Relaxed structures: amorphous In68Si26Al6 oxide

A learned potential made each cell by melting and quenching, and DFT then relaxed it at 0 K.

A cell of the glass, with its volume free (Al2In26O62Si10), relaxed in r2SCAN+rVV10:
100
Lattice="10.9707 0 0 0 10.9707 0 0 0 10.9707" pbc="T T T"
O 10.071 2.294 0.116
In 1.883 8.078 0.309
O 5.645 0.763 0.544
In 2.889 2.534 0.535
O 1.173 3.854 0.607
O 2.996 9.863 0.721
O 9.804 5.918 1.069
O 5.686 8.284 1.214
O 0.541 9.565 1.181
O 1.463 1.062 1.414
In 8.283 4.397 1.565
Si 1.856 10.471 1.74
O 6.799 2.849 1.903
In 9.547 9.383 1.922
O 1.765 6.887 1.991
O 9.06 0.449 2.056
In 6.857 0.744 2.224
In 0.445 5.112 2.215
O 3.784 2.901 2.318
In 10.684 1.757 2.389
O 9.934 3.63 2.614
O 4.363 6.184 2.572
In 5.278 4.227 2.735
O 8.519 7.784 2.756
O 7.057 5.458 2.93
In 6.26 7.517 2.98
Si 2.843 6.343 3.127
O 6.644 9.867 3.278
O 2.166 10.206 3.265
O 2.17 4.848 3.353
O 10.355 5.916 3.87
O 10.635 8.535 3.936
Si 9.533 7.342 3.996
O 0.901 2.031 4.135
In 2.856 2.955 4.255
O 7.377 1.038 4.418
O 2.802 7.211 4.506
O 4.344 1.651 4.672
Si 7.138 10.378 4.747
O 5.193 4.394 4.816
In 1.578 9.047 4.826
O 8.362 3.454 4.984
O 5.781 7.094 5.039
In 7.04 5.198 5.21
O 8.54 6.964 5.23
O 8.41 9.622 5.308
In 10.227 4.452 5.378
Si 8.183 1.95 5.554
O 9.578 1.194 5.806
Al 0.475 1.42 5.763
O 2.661 4.338 5.897
O 5.96 10.314 5.869
O 0.597 10.604 5.923
In 4.085 5.816 5.998
O 3.382 9.773 6.158
In 4.209 0.708 6.378
O 0.131 3.048 6.511
In 5.87 8.426 6.63
O 10.459 5.928 6.792
In 9.764 10.122 6.842
O 7.246 1.838 6.885
O 1.584 8.178 6.894
O 2.194 1.52 6.952
Al 8.873 6.822 6.986
O 8.051 5.166 7.052
O 4.101 7.621 7.449
Si 2.98 8.824 7.401
In 1.799 3.613 7.575
O 7.272 7.497 7.736
O 5.183 5.081 7.776
O 9.756 8.225 7.782
Si 6.953 0.823 8.13
In 0.647 6.877 8.108
O 7.887 10.451 8.067
O 5.339 0.581 8.244
O 2.113 5.429 8.586
O 10.592 0.033 8.714
In 1.596 0.543 8.743
In 7.065 5.361 8.848
O 2.786 9.642 8.801
O 1.009 2.635 9.273
In 8.015 8.662 9.303
In 3.999 5.473 9.437
O 7.492 1.531 9.509
O 8.696 6.663 9.724
O 5.707 8.943 9.714
O 10.385 4.687 9.778
O 3.124 1.165 9.981
In 9.276 0.589 10.204
O 0.311 7.155 10.191
In 4.462 10.593 10.189
O 5.878 6.33 10.287
Si 0.131 3.361 10.4
O 7.55 4.176 10.547
Si 10.009 6.129 10.461
O 3.638 7.334 10.509
O 4.357 3.741 10.557
In 6.144 2.675 10.759
Si 5.247 7.735 10.76
O 8.739 9.687 10.929

A cell of the glass, with its volume free (Al2In26O62Si10), relaxed in r2SCAN+rVV10:
100
Lattice="10.9104 0 0 0 10.9104 0 0 0 10.9104" pbc="T T T"
O 7.006 3.95 0.038
O 8.844 8.481 0.039
In 3.025 1.356 0.27
O 3.454 10.13 0.429
O 0.549 7.28 0.555
O 9.684 1.397 0.674
O 5.175 1.754 0.861
O 0.45 10.251 0.897
In 2.078 8.604 1.026
In 5.812 10.661 1.021
O 8.709 5.642 1.06
O 4.843 5.193 1.198
O 2.188 5.053 1.344
In 10.72 5.496 1.374
O 7.808 10.767 1.772
Si 8.773 1.188 2.029
In 6.48 3.826 2.015
Si 3.545 5.7 2.028
In 8.407 8.704 1.959
O 3.565 7.336 2.068
O 2.31 1.436 2.313
O 7.93 2.44 2.445
O 6.738 7.765 2.665
O 4.791 10.391 2.773
In 0.828 0.019 2.942
O 10.675 4.065 2.961
O 1.444 8.888 3.117
O 9.879 0.894 3.226
O 10.819 6.609 3.329
O 9.801 9.126 3.345
In 4.139 1.361 3.48
O 5.325 3.015 3.518
O 3.377 4.958 3.451
O 7.372 4.92 3.632
In 4.899 8.521 3.569
In 1.57 3.723 3.782
Si 0.095 8.14 3.781
Al 7.039 6.605 3.998
In 9.545 5.101 4.491
O 5.468 6.749 4.73
O 2.812 2.401 4.83
O 8.486 6.961 4.906
O 7.26 1.074 4.981
In 6.692 3.216 5.039
O 1.572 0.024 5.055
O 6.277 9.343 5.13
O 0.354 2.337 5.233
In 3.534 5.976 5.211
O 3.465 8.1 5.225
O 4.725 0.512 5.324
In 9.401 1.342 5.251
O 1.61 5.22 5.379
O 0.187 8.313 5.425
O 8.728 3.331 5.486
Si 1.686 1.552 5.669
Si 6.264 10.882 5.659
In 1.943 9.136 6.162
In 8.942 8.375 6.347
O 9.2 10.515 6.452
O 4.987 3.037 6.579
O 10.231 5.366 6.576
In 5.169 8.113 6.685
O 6.875 4.699 6.783
Si 0.92 5.464 6.856
O 4.412 5.719 7.029
O 2.088 1.494 7.239
O 6.321 0.056 7.293
In 4.233 1.148 7.253
Si 5.37 4.434 7.332
O 3.586 9.763 7.347
O 1.613 6.916 7.372
O 7.029 8.02 7.416
In 8.726 3.931 7.618
O 9.963 2.185 7.772
O 1.482 4.394 7.905
In 8.542 0.585 8.181
O 9.481 8.069 8.306
O 7.455 2.25 8.633
In 0.83 2.666 8.688
Al 2.551 7.184 8.829
O 5.22 4.219 8.935
O 4.312 7.613 8.87
O 4.299 1.013 9.311
O 8.914 5.019 9.32
In 7.555 8.251 9.367
In 4.113 9.718 9.392
O 9.963 10.615 9.544
O 1.882 8.627 9.586
In 5.875 2.445 9.885
O 2.782 5.844 9.942
In 10.652 8.443 9.902
In 4.942 5.911 10.096
O 1.088 1.267 10.195
O 6.89 6.456 10.235
O 6.105 9.624 10.18
O 2.966 3.264 10.349
O 0.497 4.282 10.54
Si 7.983 5.237 10.588
Si 2.068 4.545 10.663
Si 10.716 0.444 10.776

A cell of the glass, with its volume free (Al3In25O62Si10), relaxed in r2SCAN+rVV10:
100
Lattice="10.7661 0 0 0 10.7661 0 0 0 10.7661" pbc="T T T"
O 2.929 1.73 0.137
In 7.942 2.59 0.149
In 1.542 5.879 0.221
O 10.406 6.733 0.19
O 9.882 1.468 0.331
O 3.988 5.637 0.327
O 5.996 3.357 0.424
O 2.328 9.939 0.426
O 8.848 4.32 0.898
O 7.601 6.68 0.983
O 4.839 0.014 1.098
Si 3.265 0.432 1.081
Si 6.299 7.601 1.225
O 10.026 9.82 1.243
O 0.72 3.923 1.378
In 9.221 7.887 1.425
O 7.01 9.108 1.474
O 7.28 1.422 1.978
Si 10.005 4.077 2.041
O 2.117 6.714 1.988
O 3.878 3.593 2.209
O 5.29 7.351 2.423
O 2.603 0.515 2.542
In 9.186 0.753 2.506
In 5.93 2.993 2.493
In 1.076 9.709 2.527
In 3.983 5.802 2.562
O 9.475 2.84 2.949
In 6.149 10.452 2.884
O 10.158 5.26 3.174
O 10.369 8.048 3.189
O 5.933 4.799 3.525
O 0.151 0.447 3.624
In 1.05 6.544 3.749
O 5.395 1.394 3.917
In 2.832 3.203 3.902
O 2.202 8.631 3.888
O 8.018 10.201 3.971
O 2.68 5.275 4.313
O 4.982 9.473 4.358
O 0.976 2.801 4.511
O 7.469 6.825 4.509
Si 6.845 5.292 4.783
Si 3.534 8.804 4.765
In 9.883 3.997 4.902
Si 0.411 1.325 4.976
In 9.204 8.042 4.955
O 4.074 7.284 5.086
O 7.884 4.19 5.252
Si 5.22 1.574 5.516
O 9.679 1.724 5.543
O 4.196 2.869 5.543
O 10.529 6.384 5.604
In 6.007 7.916 5.682
O 10.264 9.671 5.699
In 8.434 0.03 5.976
O 1.49 0.832 6.081
O 5.85 5.611 6.091
O 3.129 9.485 6.178
O 6.681 1.469 6.273
In 3.328 5.962 6.512
O 7.736 8.716 6.546
O 4.339 0.68 6.615
O 10.428 3.984 6.856
O 1.686 7.469 6.913
In 1.097 9.663 6.965
O 2.297 4.308 7.056
Si 0.23 6.786 7.176
In 2.915 2.313 7.275
O 5.152 8.632 7.433
Si 4.236 9.962 7.509
O 9.891 7.848 7.651
In 9.443 2.506 7.773
O 9.078 0.521 7.941
In 6.204 4.875 8.038
Al 8.227 7.977 8.135
Al 0.924 4.128 8.228
In 6.269 1.646 8.402
O 1.194 2.219 8.437
O 4.482 6.022 8.37
O 4.693 3.059 8.48
O 0.379 5.83 8.465
O 7.749 6.291 8.537
O 2.867 9.971 8.496
O 7.555 3.34 8.619
O 5.154 10.711 8.764
O 0.567 9.57 9.194
O 10.177 3.671 9.419
O 8.088 8.949 9.58
Si 2.066 9.243 9.728
O 2.053 4.246 9.813
In 9.206 5.487 9.826
Al 4.185 6.878 9.86
O 2.588 7.703 9.856
In 9.492 10.492 9.891
O 7.41 0.823 9.992
In 6.236 9.898 10.321
In 4.022 3.591 10.513
In 0.901 2.497 10.566
O 5.461 7.888 10.56

A cell of the glass, with its volume free (Al2In26O62Si10), relaxed in r2SCAN+rVV10:
100
Lattice="10.9151 0 0 0 10.9151 0 0 0 10.9151" pbc="T T T"
In 6.946 1.186 0.061
Si 1.81 6.685 0.127
O 0.717 7.88 0.066
O 0.256 1.016 0.156
In 1.009 9.987 0.342
In 5.972 4.396 0.423
In 9.245 4.877 0.718
In 9.495 8.173 0.716
O 5.023 0.661 0.843
In 1.38 3.224 1.201
Al 9.983 1.436 1.379
O 8.373 0.774 1.472
O 10.217 3.17 1.48
O 7.763 8.907 1.524
O 6.674 2.813 1.619
O 2.529 6.746 1.612
O 5.153 8.07 1.647
O 7.535 5.373 1.767
O 2.617 9.984 1.854
O 10.222 6.219 2.043
O 10.757 9.16 2.123
O 2.685 2.13 2.426
O 4.804 4.37 2.441
Si 6.443 8.684 2.394
In 4.07 0.468 2.687
O 10.648 0.755 2.843
O 1.351 4.501 2.936
Si 5.931 3.321 2.97
In 2.067 8.387 3.029
O 5.957 10.14 3.092
In 3.308 5.523 3.233
Si 0.112 5.561 3.286
In 7.565 0.559 3.361
Si 10.474 10.18 3.375
O 5.532 1.906 3.738
O 6.793 7.742 3.703
In 7.906 5.892 3.834
O 0.956 6.766 4.033
O 6.79 4.07 4.13
O 3.594 7.399 4.128
O 9.025 10.046 4.143
O 9.916 4.799 4.229
In 2.228 2.581 4.383
O 0.73 9.687 4.419
O 3.255 0.682 4.836
O 8.28 1.833 4.791
O 3.253 4.301 5.009
O 0.5 1.867 5.2
O 9.33 7.241 5.328
In 5.232 7.757 5.315
In 9.797 3.077 5.538
In 6.528 2.634 5.674
O 6.708 6.222 5.674
In 8.317 8.899 5.769
In 0.346 7.294 5.984
O 6.37 9.287 6.065
In 0.853 10.873 6.154
Si 3.699 0.649 6.439
O 8.315 4.237 6.614
O 4.887 1.713 6.745
In 3.486 5.247 6.836
Si 7.064 5.26 6.926
O 1.209 8.898 6.95
O 4.049 10.08 6.96
O 1.212 5.881 7.142
O 4.124 7.175 7.051
O 2.3 1.114 7.19
O 5.727 4.318 7.211
O 7.305 1.904 7.424
O 10.721 2.924 7.724
O 8.398 9.728 7.753
O 10.553 0.165 7.891
O 7.629 6.242 8.084
In 2.868 8.587 8.123
In 6.169 9.666 8.085
Al 5.82 2.135 8.381
O 2.693 4.213 8.383
In 8.698 2.847 8.595
In 0.528 4.715 8.71
Si 9.345 10.487 8.858
In 0.946 1.397 8.952
O 5.949 0.476 9.178
O 4.244 2.261 9.227
O 4.439 9.188 9.371
O 2.107 10.537 9.546
O 8.699 0.907 9.574
Si 7.431 6.867 9.555
O 6.888 8.374 9.579
Si 3.323 3.497 9.682
O 9.662 4.239 9.729
O 6.77 3.021 9.79
O 2.915 7.076 9.881
In 4.001 0.226 10.074
O 9.926 9.571 10.061
O 1.984 2.709 10.22
O 6.128 6.075 10.182
O 8.788 6.679 10.412
In 4.82 7.643 10.647
O 3.951 4.402 10.82
O 1.116 5.228 10.771

A cell of the glass, with its volume free (Al2In26O62Si10), relaxed in r2SCAN+rVV10:
100
Lattice="10.9316 0 0 0 10.9316 0 0 0 10.9316" pbc="T T T"
O 1.928 1.599 0.093
O 4.255 8.646 0.074
Si 8.686 0.284 0.213
O 6.567 7.299 0.154
O 4.175 6.053 0.252
In 1.371 3.659 0.503
O 5.909 3.779 0.521
Si 4.626 2.771 0.567
O 9.446 7.641 0.7
O 10.347 3.167 1.012
In 4.422 10.375 1.027
In 1.032 10.836 1.005
O 5.144 1.399 1.276
O 7.992 5.165 1.327
O 3.403 3.493 1.383
In 7.616 8.655 1.389
In 0.372 7.253 1.624
O 1.558 5.525 1.685
O 8.575 0.155 1.845
Si 6.722 4.285 1.821
O 2.719 10.306 2.068
In 3.688 5.428 2.212
O 6.1 9.925 2.238
O 0.217 9.106 2.514
O 7.481 3.008 2.594
In 9.492 4.163 2.617
In 6.764 1.007 2.717
O 5.665 4.895 2.911
O 0.453 0.642 3.04
O 10.493 6.183 3.353
O 8.075 8.347 3.43
In 9.618 10.277 3.505
O 4.473 8.27 3.923
In 1.807 9.901 3.879
O 2.899 6.26 3.961
O 5.455 2.016 4.139
In 1.38 2.009 4.229
O 10.715 3.458 4.184
O 8.258 4.929 4.221
In 1.107 5.246 4.41
In 6.245 9.164 4.387
O 7.755 10.864 4.359
O 2.552 3.677 4.548
O 3.033 0.689 4.617
In 8.873 6.8 4.553
In 6.681 3.682 4.714
Si 3.426 7.521 4.903
Si 4.482 1.17 5.194
O 2.086 8.404 5.175
O 10.736 10.076 5.244
O 5.408 10.805 5.569
O 8.101 2.376 5.803
O 0.649 1.715 6.232
In 9.958 3.252 6.209
O 9.555 7.833 6.178
O 6.424 8.059 6.225
O 3.965 6.992 6.318
In 7.363 0.554 6.374
O 4.296 2.195 6.451
O 0.816 4.804 6.526
Si 10.106 9.359 6.535
In 2.786 3.793 6.63
O 6.388 4.488 6.568
O 9.078 4.988 7.025
O 8.691 10.055 7.095
Al 4.973 7.954 7.383
Si 7.565 4.818 7.649
O 3.938 9.509 7.648
In 7.838 8.12 7.733
Si 0.869 1.585 7.852
O 0.075 9.356 7.861
O 4.121 4.509 7.962
O 5.981 0.784 8.052
O 2.141 2.55 8.247
In 5.467 2.924 8.174
O 10.355 2.204 8.327
In 0.014 5.813 8.328
O 1.711 7.081 8.44
O 7.202 6.174 8.475
Si 5.085 10.401 8.523
O 1.61 0.311 8.605
In 2.048 9.109 8.617
O 6.142 9.165 8.591
O 7.442 3.538 8.69
O 9.421 7.445 8.924
O 4.717 7.098 8.966
In 3.104 5.722 9.249
Al 2.847 1.409 9.529
O 4.091 0.042 9.717
O 1.4 4.719 9.698
O 9.705 4.917 9.779
O 4.224 2.568 9.935
In 10.148 9.066 9.931
In 9.253 2.964 9.98
In 8.297 6.237 10.396
Si 5.012 7.336 10.569
O 8.098 9.794 10.574
O 10.256 0.198 10.706
O 7.929 1.592 10.66
O 1.166 9.008 10.655

A cell of the glass, with its volume free (Al2In26O62Si10), relaxed in r2SCAN+rVV10:
100
Lattice="10.869 0 0 0 10.869 0 0 0 10.869" pbc="T T T"
In 4.887 7.432 0.335
Si 9.773 7.847 0.478
O 6.667 0.145 0.582
O 5.094 2.372 0.631
O 0.505 7.821 0.587
O 3.741 9.293 0.67
Si 3.687 3.159 0.978
O 9.148 9.264 1.039
O 2.221 2.404 1.148
O 1.162 5.007 1.116
O 1.006 10.639 1.282
O 9.254 6.607 1.402
O 6.255 8.16 1.721
O 10.509 2.24 1.785
O 7.937 2.98 1.836
O 3.43 6.915 1.757
O 6.104 5.252 1.91
Al 0.894 3.54 1.977
In 0.303 6.397 2.417
O 3.951 3.724 2.487
In 7.172 9.842 2.5
In 7.419 6.674 2.591
In 3.04 8.827 2.585
Si 9.317 2.953 2.694
In 6.038 3.293 2.69
In 1.786 1.042 2.816
O 10.173 4.373 2.885
In 10.332 9.773 2.905
O 8.664 0.237 3.11
O 3.553 0.054 3.157
In 4.252 5.713 3.16
O 1.005 8.29 3.192
O 8.409 8.286 3.506
O 1.586 3.061 3.564
O 5.759 1.556 3.809
O 0.403 0.363 4.076
O 2.266 5.497 4.123
O 5.688 9.801 4.077
Si 4.805 0.291 4.178
O 8.974 2.729 4.291
O 5.833 6.573 4.272
O 3.344 8.182 4.513
O 5.8 4.12 4.633
O 10.523 6.478 4.619
Si 1.985 4.031 4.805
In 9.35 0.739 5.083
In 1.499 7.365 5.133
O 7.996 5.816 5.188
In 9.723 4.563 5.253
In 8.914 7.783 5.462
In 5.138 8.21 5.479
O 9.887 9.565 5.504
O 3.297 3.547 5.633
Si 6.405 5.387 5.553
O 4.371 0.633 5.712
O 0.77 3.98 5.878
In 5.949 2.35 5.959
O 7.347 0.756 6.146
O 5.627 6.367 6.647
O 6.866 8.907 6.591
O 6.777 4.179 6.774
O 10.298 1.009 6.894
O 2.235 6.794 6.906
Si 3.164 3.144 7.226
O 2.205 1.85 7.341
O 9.377 3.849 7.255
O 9.986 7.662 7.348
O 1.833 9.396 7.262
Si 7.066 10.452 7.27
O 4.233 8.628 7.447
In 3.423 0.032 7.473
In 10.576 9.895 7.5
In 0.196 2.688 7.655
O 4.691 2.729 7.676
Si 2.7 8.045 7.789
Al 7.932 4.329 8.083
O 8.407 10.14 8.134
O 5.807 0.089 8.182
O 2.803 4.372 8.206
O 8.112 6.093 8.341
In 6.277 7.498 8.277
Si 9.602 6.761 8.635
In 4.958 4.287 9.158
O 10.69 5.749 9.176
O 7.001 3.602 9.413
O 2.563 7.74 9.372
O 3.17 0.036 9.503
O 0.153 10.252 9.526
O 5.301 6.233 9.595
O 0.567 2.918 9.677
O 9.188 7.853 9.825
In 1.523 4.852 9.891
O 6.31 8.799 9.88
In 8.189 10.026 10.17
O 8.929 1.145 10.28
In 5.014 10.501 10.264
In 1.811 9.368 10.482
In 0.092 1.157 10.704
O 3.505 4.274 10.687
In 7.262 2.148 10.863
